Relaxed surfaces of PtAg2H2 (Cmcm)

Miller indices refer to the conventional cell with roughly a = 2.9 Å, b = 29.1 Å, c = 2.9 Å. A slab's termination, or an adsorbate's site, needn't be the most stable one. Unless it was free, the lattice is the bulk crystal's, which may come from another functional.

A (010) slab (4 Ag, 4 H and 2 Pt atoms), relaxed in r2SCAN+D4:
10
Lattice="2.8832 0 0 0 2.8781 0 0 0 26.5723" pbc="T T F"
H 0.721 0 7.205
H 2.162 1.439 7.2
Pt 2.162 0 8.126
Ag 0.721 1.439 10.221
Ag 2.162 0 12.261
Ag 0.721 1.439 14.311
Ag 2.162 0 16.351
Pt 0.721 1.439 18.447
H 0.721 0 19.372
H 2.162 1.439 19.368
